Relaxed crystal structures

NaTc3As2 (C2/m), relaxed in r2SCAN:
{"group": "C2/m", "cell": {"a": 12.234, "b": 4.034, "c": 9.432, "beta": 110.84}, "sites": [["Na", "4i", 0.1423, 0, 0.0709], ["Tc", "4i", 0.0461, 0, 0.3976], ["Tc", "4i", 0.2724, 0, 0.5809], ["Tc", "4i", 0.3983, 0, 0.3998], ["As", "4i", 0.1777, 0, 0.7756], ["As", "4i", 0.4747, 0, 0.7789]]}

KTc3As2 (C2/m), relaxed in r2SCAN:
{"group": "C2/m", "cell": {"a": 12.292, "b": 4.062, "c": 10.192, "beta": 109.61}, "sites": [["K", "4i", 0.1379, 0, 0.0609], ["Tc", "4i", 0.0476, 0, 0.4071], ["Tc", "4i", 0.2705, 0, 0.5727], ["Tc", "4i", 0.4014, 0, 0.4081], ["As", "4i", 0.1716, 0, 0.7509], ["As", "4i", 0.4692, 0, 0.7549]]}

LiTc3As2 (C2/m), relaxed in r2SCAN:
{"group": "C2/m", "cell": {"a": 12.251, "b": 4.043, "c": 8.11, "beta": 104.42}, "sites": [["Li", "4i", 0.1893, 0, 0.1345], ["Tc", "4i", 0.0568, 0, 0.3871], ["Tc", "4i", 0.2645, 0, 0.5917], ["Tc", "4i", 0.4068, 0, 0.388], ["As", "4i", 0.1532, 0, 0.8108], ["As", "4i", 0.4516, 0, 0.8099]]}

NaTc3P2 (C2/m), relaxed in r2SCAN:
{"group": "C2/m", "cell": {"a": 12.214, "b": 3.989, "c": 9.044, "beta": 112.56}, "sites": [["Na", "4i", 0.1397, 0, 0.0635], ["Tc", "4i", 0.0432, 0, 0.3869], ["Tc", "4i", 0.2753, 0, 0.5879], ["Tc", "4i", 0.3941, 0, 0.3912], ["P", "4i", 0.1775, 0, 0.769], ["P", "4i", 0.4766, 0, 0.774]]}

NaTc3Sb2 (C2/m), relaxed in r2SCAN:
{"group": "C2/m", "cell": {"a": 12.462, "b": 4.078, "c": 10.619, "beta": 109.52}, "sites": [["Na", "4i", 0.1402, 0, 0.0469], ["Tc", "4i", 0.0555, 0, 0.4204], ["Tc", "4i", 0.2694, 0, 0.5679], ["Tc", "4i", 0.3994, 0, 0.4221], ["Sb", "4i", 0.1817, 0, 0.7668], ["Sb", "4i", 0.4694, 0, 0.7709]]}

NaRe3As2 (C2/m), relaxed in r2SCAN:
{"group": "C2/m", "cell": {"a": 12.237, "b": 4.044, "c": 9.569, "beta": 110.4}, "sites": [["Na", "4i", 0.1431, 0, 0.0708], ["Re", "4i", 0.0465, 0, 0.3979], ["Re", "4i", 0.2722, 0, 0.5809], ["Re", "4i", 0.3982, 0, 0.3997], ["As", "4i", 0.1779, 0, 0.7779], ["As", "4i", 0.4743, 0, 0.7807]]}

RbRe3As2 (C2/m), relaxed in r2SCAN:
{"group": "C2/m", "cell": {"a": 12.302, "b": 4.074, "c": 10.65, "beta": 108.07}, "sites": [["Rb", "4i", 0.1417, 0, 0.0644], ["Re", "4i", 0.05, 0, 0.4103], ["Re", "4i", 0.2692, 0, 0.5706], ["Re", "4i", 0.4025, 0, 0.4113], ["As", "4i", 0.1667, 0, 0.7439], ["As", "4i", 0.4651, 0, 0.7473]]}

RbRe3As2 (C2/m), relaxed in PBEsol:
{"group": "C2/m", "cell": {"a": 12.189, "b": 4.047, "c": 10.573, "beta": 107.86}, "sites": [["Rb", "4i", 0.1426, 0, 0.0678], ["Re", "4i", 0.0514, 0, 0.4102], ["Re", "4i", 0.2695, 0, 0.5726], ["Re", "4i", 0.4013, 0, 0.4111], ["As", "4i", 0.1651, 0, 0.7465], ["As", "4i", 0.4667, 0, 0.7494]]}
